Relaxed surfaces of Ni2Ru (C2/m)

Miller indices refer to the conventional cell with roughly a = 8.2 Å, b = 3.6 Å, c = 5.1 Å, beta = 109.4°. A slab's termination, or an adsorbate's site, needn't be the most stable one. Unless it was free, the lattice is the bulk crystal's, which may come from another functional.

A (310) slab (20 Ni and 10 Ru atoms, net moment 7.3 μB), relaxed in RPBE:
30
Lattice="5.1601 0 0 1.36 6.6959 0 0 0 22.8879" pbc="T T F"
Ni 2.644 6.688 7.211
Ni 5.22 6.68 7.205
Ni 2.627 2.223 7.257
Ru 5.194 2.228 7.281
Ni 3.887 4.441 7.278
Ru 1.319 4.452 7.301
Ni 2.521 0.7 9.327
Ru 5.119 0.707 9.307
Ni 3.842 2.947 9.33
Ni 1.329 2.955 9.34
Ru 5.207 5.179 9.335
Ni 2.639 5.192 9.354
Ru 3.853 1.432 11.438
Ni 1.267 1.452 11.42
Ni 1.314 5.902 11.45
Ni 3.846 5.905 11.438
Ni 2.534 3.659 11.468
Ru 5.107 3.678 11.45
Ni 2.471 2.156 13.548
Ni 2.522 6.615 13.534
Ni 5.118 2.163 13.558
Ni 1.279 4.411 13.561
Ru 3.842 4.404 13.581
Ru 5.113 6.627 13.553
Ru 2.481 0.659 15.587
Ni 5.074 0.67 15.61
Ni 1.173 2.888 15.631
Ru 3.766 2.883 15.607
Ni 2.516 5.118 15.677
Ni 5.101 5.127 15.683

A (310) slab with F added as an adsorbate (1 F, 40 Ni and 20 Ru atoms, net moment 15.8 μB), relaxed in RPBE with the first 36 atoms held:
61
Lattice="-3.8001 6.6959 0 -6.5202 -6.6959 0 0 0 22.8879" pbc="T T F"
Ru -6.486 -4.468 6.031
Ni -7.794 -2.255 6.028
Ni -2.634 -2.255 6.028
Ni -9.036 -0.008 5.961
Ni -6.461 -0.016 5.955
Ni -3.876 -0.008 5.961
Ni -1.301 -0.016 5.955
Ni -7.693 2.223 6.007
Ru -5.126 2.228 6.031
Ni -2.533 2.223 6.007
Ru -5.201 -2.244 6.051
Ru -3.841 4.452 6.051
Ru -6.562 -5.989 8.057
Ni -7.838 -3.749 8.08
Ni -5.191 -3.741 8.09
Ni -9.042 -1.504 8.104
Ru -6.473 -1.517 8.085
Ni -3.882 -1.504 8.104
Ni -7.799 0.7 8.077
Ru -5.202 0.707 8.057
Ni -2.639 0.7 8.077
Ni -6.478 2.947 8.08
Ni -3.831 2.955 8.09
Ru -5.113 5.179 8.085
Ni -5.254 -5.244 10.17
Ru -6.574 -3.017 10.2
Ni -3.987 -3.037 10.218
Ni -7.834 -0.791 10.188
Ni -5.206 -0.794 10.2
Ni -2.674 -0.791 10.188
Ru -6.467 1.432 10.188
Ru -1.307 1.432 10.188
Ni -3.894 1.452 10.17
Ru -5.214 3.678 10.2
Ni -2.627 3.659 10.218
Ni -3.846 5.902 10.2
Ni -6.576 -4.52 12.329
Ru -7.838 -2.3 12.332
Ni -5.239 -2.286 12.31
Ru -2.677 -2.289 12.322
Ni -9.153 -0.074 12.279
Ru -6.567 -0.074 12.319
Ni -3.996 -0.073 12.275
Ru -1.407 -0.065 12.292
Ni -7.864 2.165 12.317
Ni -5.199 2.163 12.297
Ni -2.674 2.169 12.303
Ni -3.882 4.413 12.3
Ni -6.6 -6.062 14.342
Ru -7.829 0.661 14.341
Ru -2.666 0.678 14.331
Ru -6.525 2.898 14.346
Ru -7.942 -3.828 14.412
Ni -5.295 -3.826 14.446
Ni -9.19 -1.559 14.395
Ni -6.57 -1.533 14.436
Ni -3.968 -1.548 14.402
Ni -5.233 0.684 14.359
Ni -3.98 2.897 14.364
Ni -5.224 5.135 14.43
F -6.643 -3.173 15.968

A (310) slab with F added as an adsorbate (1 F, 40 Ni and 20 Ru atoms, net moment 14.7 μB), relaxed in RPBE with the first 36 atoms held:
61
Lattice="-3.8001 6.6959 0 -6.5202 -6.6959 0 0 0 22.8879" pbc="T T F"
Ru -6.486 -4.468 6.031
Ni -7.794 -2.255 6.028
Ni -2.634 -2.255 6.028
Ni -9.036 -0.008 5.961
Ni -6.461 -0.016 5.955
Ni -3.876 -0.008 5.961
Ni -1.301 -0.016 5.955
Ni -7.693 2.223 6.007
Ru -5.126 2.228 6.031
Ni -2.533 2.223 6.007
Ru -5.201 -2.244 6.051
Ru -3.841 4.452 6.051
Ru -6.562 -5.989 8.057
Ni -7.838 -3.749 8.08
Ni -5.191 -3.741 8.09
Ni -9.042 -1.504 8.104
Ru -6.473 -1.517 8.085
Ni -3.882 -1.504 8.104
Ni -7.799 0.7 8.077
Ru -5.202 0.707 8.057
Ni -2.639 0.7 8.077
Ni -6.478 2.947 8.08
Ni -3.831 2.955 8.09
Ru -5.113 5.179 8.085
Ni -5.254 -5.244 10.17
Ru -6.574 -3.017 10.2
Ni -3.987 -3.037 10.218
Ni -7.834 -0.791 10.188
Ni -5.206 -0.794 10.2
Ni -2.674 -0.791 10.188
Ru -6.467 1.432 10.188
Ru -1.307 1.432 10.188
Ni -3.894 1.452 10.17
Ru -5.214 3.678 10.2
Ni -2.627 3.659 10.218
Ni -3.846 5.902 10.2
Ni -6.563 -4.538 12.301
Ru -7.833 -2.297 12.32
Ni -5.237 -2.296 12.306
Ru -2.683 -2.297 12.32
Ni -9.139 -0.078 12.317
Ru -6.593 -0.061 12.342
Ni -4.004 -0.087 12.279
Ru -1.403 -0.073 12.294
Ni -7.851 2.123 12.311
Ni -5.201 2.157 12.294
Ni -2.689 2.15 12.294
Ni -3.883 4.406 12.298
Ni -6.617 -6.031 14.346
Ru -7.92 -3.822 14.348
Ni -5.212 0.672 14.335
Ru -2.671 0.65 14.331
Ru -6.542 2.878 14.332
Ni -5.355 -3.804 14.359
Ni -9.196 -1.611 14.39
Ni -6.554 -1.604 14.404
Ni -3.992 -1.586 14.418
Ni -3.982 2.883 14.374
Ni -5.229 5.112 14.427
Ru -7.848 0.693 14.474
F -7.735 0.377 16.389

A (310) slab with F added as an adsorbate (1 F, 40 Ni and 20 Ru atoms, net moment 15.8 μB), relaxed in RPBE with the first 36 atoms held:
61
Lattice="-3.8001 6.6959 0 -6.5202 -6.6959 0 0 0 22.8879" pbc="T T F"
Ru -6.486 -4.468 6.031
Ni -7.794 -2.255 6.028
Ni -2.634 -2.255 6.028
Ni -9.036 -0.008 5.961
Ni -6.461 -0.016 5.955
Ni -3.876 -0.008 5.961
Ni -1.301 -0.016 5.955
Ni -7.693 2.223 6.007
Ru -5.126 2.228 6.031
Ni -2.533 2.223 6.007
Ru -5.201 -2.244 6.051
Ru -3.841 4.452 6.051
Ru -6.562 -5.989 8.057
Ni -7.838 -3.749 8.08
Ni -5.191 -3.741 8.09
Ni -9.042 -1.504 8.104
Ru -6.473 -1.517 8.085
Ni -3.882 -1.504 8.104
Ni -7.799 0.7 8.077
Ru -5.202 0.707 8.057
Ni -2.639 0.7 8.077
Ni -6.478 2.947 8.08
Ni -3.831 2.955 8.09
Ru -5.113 5.179 8.085
Ni -5.254 -5.244 10.17
Ru -6.574 -3.017 10.2
Ni -3.987 -3.037 10.218
Ni -7.834 -0.791 10.188
Ni -5.206 -0.794 10.2
Ni -2.674 -0.791 10.188
Ru -6.467 1.432 10.188
Ru -1.307 1.432 10.188
Ni -3.894 1.452 10.17
Ru -5.214 3.678 10.2
Ni -2.627 3.659 10.218
Ni -3.846 5.902 10.2
Ni -6.553 -4.538 12.298
Ru -7.833 -2.302 12.318
Ni -5.224 -2.283 12.347
Ru -2.676 -2.297 12.33
Ni -9.161 -0.093 12.279
Ru -6.564 -0.076 12.297
Ni -3.988 -0.086 12.304
Ru -1.42 -0.068 12.317
Ni -7.849 2.147 12.292
Ni -2.685 2.127 12.309
Ni -5.201 2.159 12.297
Ni -3.875 4.397 12.3
Ni -6.58 -6.033 14.349
Ru -7.912 -3.845 14.344
Ru -7.846 0.643 14.333
Ni -5.275 0.683 14.329
Ru -6.561 2.867 14.34
Ni -5.348 -3.819 14.377
Ni -9.145 -1.596 14.423
Ni -6.601 -1.588 14.427
Ru -2.664 0.701 14.415
Ni -3.996 2.89 14.361
Ni -5.144 5.099 14.382
Ni -4.039 -1.608 14.507
F -3.275 -0.422 16.056
